Relaxed surfaces of TiP2O7 (P21)

Miller indices refer to the conventional cell with roughly a = 4.8 Å, b = 8.0 Å, c = 7.0 Å, beta = 109.0°. A slab's termination, or an adsorbate's site, needn't be the most stable one. Unless it was free, the lattice is the bulk crystal's, which may come from another functional.

A (100) slab (42 O, 12 P and 6 Ti atoms), relaxed in r2SCAN+rVV10:
60
Lattice="7.016 0 0 0 7.9201 0 0 0 28.9342" pbc="T T F"
O 4.732 4.32 7.221
O 6.835 6.232 8.251
O 2.77 3.192 8.351
P 4.064 4.087 8.484
O 0.158 0.816 8.718
Ti 1.385 2.19 8.977
P 6.776 7.288 9.244
O 3.769 5.291 9.424
O 4.909 3.083 9.493
O 0.359 3.516 9.601
O 5.495 7.393 10.118
O 2.126 1.379 10.414
O 0.939 7.063 10.362
P 6.076 3.465 10.456
O 5.904 4.849 11.019
Ti 4.431 6.073 11.044
P 1.765 0.114 11.265
O 6.197 2.374 11.481
O 3.056 7.315 11.552
O 3.34 4.562 11.895
O 0.988 0.53 12.476
O 1.384 3.294 12.84
O 5.177 6.443 12.859
P 2.609 4.145 13.138
Ti 6.984 2.076 13.254
O 5.423 0.956 13.48
O 3.524 3.147 13.995
O 2.257 5.346 14.019
P 5.161 7.463 13.964
O 6.014 3.471 14.123
O 3.889 7.431 14.812
O 0.63 1.386 14.915
O 6.379 7.107 14.939
P 4.742 3.503 14.97
O 4.48 4.916 15.454
Ti 2.918 6.036 15.68
P 0.278 0.185 15.796
O 4.726 2.483 16.075
O 1.502 7.254 16.094
O 1.898 4.49 16.458
O 6.562 0.602 17.039
O 6.846 3.355 17.382
O 3.706 6.334 17.453
P 1.122 4.074 17.669
O 3.999 0.889 17.915
Ti 5.472 2.113 17.891
O 0.76 5.339 18.52
P 3.826 7.425 18.479
O 1.947 3.103 18.572
O 4.407 3.433 18.817
O 2.527 7.476 19.333
O 4.993 7.043 19.441
O 6.133 1.331 19.51
P 3.127 3.328 19.69
Ti 1.501 6.15 19.957
O 2.728 4.776 20.216
P 5.838 0.127 20.451
O 0.117 7.152 20.583
O 3.068 2.272 20.683
O 5.17 0.36 21.713

A (100) slab (70 O, 20 P and 10 Ti atoms), relaxed in r2SCAN+rVV10 with the first 40 atoms held:
100
Lattice="7.016 0 0 0 7.9201 0 0 0 38.1848" pbc="T T F"
O 0.63 1.343 14.836
O 6.406 7.059 14.87
O 3.911 7.414 14.876
P 4.767 3.482 14.954
O 4.51 4.873 15.5
P 0.304 0.144 15.714
Ti 2.947 5.997 15.787
O 4.819 2.436 16.046
O 1.518 7.229 16.062
O 1.967 4.502 16.601
O 6.559 0.542 16.959
O 7.008 3.269 17.497
O 3.707 6.396 17.513
Ti 5.579 2.037 17.772
P 1.206 4.104 17.845
O 4.016 0.913 18.06
P 3.759 7.442 18.605
O 2.12 3.099 18.69
O 4.615 3.454 18.683
O 0.88 5.303 18.723
O 6.269 1.343 19.462
O 5.03 7.059 19.495
O 2.535 7.414 19.502
P 3.39 3.482 19.58
O 3.133 4.873 20.125
P 5.944 0.144 20.34
Ti 1.571 5.997 20.412
O 3.443 2.436 20.671
O 0.141 7.229 20.687
O 0.59 4.502 21.226
O 5.183 0.542 21.584
O 5.632 3.269 22.123
O 2.33 6.396 22.139
Ti 4.202 2.037 22.398
P 6.845 4.104 22.47
O 2.64 0.913 22.685
P 2.383 7.442 23.23
O 0.743 3.099 23.315
O 3.238 3.454 23.308
O 6.52 5.303 23.348
O 4.663 4.335 7.211
O 6.745 6.225 8.203
O 2.713 3.177 8.325
P 3.999 4.082 8.472
O 0.083 0.804 8.686
Ti 1.322 2.172 8.929
P 6.705 7.271 9.206
O 3.696 5.266 9.432
O 4.853 3.072 9.469
O 0.304 3.507 9.556
O 5.444 7.373 10.106
O 0.896 7.034 10.294
O 2.074 1.356 10.357
P 6.028 3.457 10.419
O 5.859 4.835 10.995
Ti 4.379 6.054 11.047
P 1.71 0.089 11.203
O 6.164 2.364 11.443
O 2.997 7.298 11.513
O 3.313 4.558 11.937
O 0.918 0.504 12.404
O 1.382 3.264 12.862
O 5.106 6.438 12.85
Ti 6.957 2.053 13.195
P 2.593 4.131 13.186
O 5.395 0.939 13.477
O 3.525 3.119 14.023
P 5.135 7.445 13.969
O 6.015 3.468 14.08
O 2.253 5.301 14.101
O 4.897 1.341 24.084
O 1.135 7.428 24.105
P 2.015 3.485 24.216
O 3.624 7.079 24.162
O 1.754 4.899 24.707
P 4.556 0.171 24.999
Ti 0.192 6.013 24.99
O 2.043 2.478 25.335
O 5.768 7.224 25.323
O 6.231 4.464 25.781
O 3.837 0.598 26.248
O 4.152 3.338 26.672
O 0.986 6.325 26.742
P 5.44 4.049 26.982
Ti 2.77 2.094 27.138
O 1.29 0.875 27.19
O 5.075 5.316 27.828
P 1.121 7.418 27.766
O 6.254 3.074 27.891
O 1.706 3.413 28.079
O 6.845 7.467 28.629
O 2.296 7.032 28.716
O 3.453 1.306 28.752
P 0.445 3.311 28.979
Ti 5.828 6.132 29.256
O 0.05 4.764 29.499
P 3.151 0.122 29.713
O 4.437 7.137 29.86
O 0.405 2.265 29.982
O 2.486 0.375 30.974
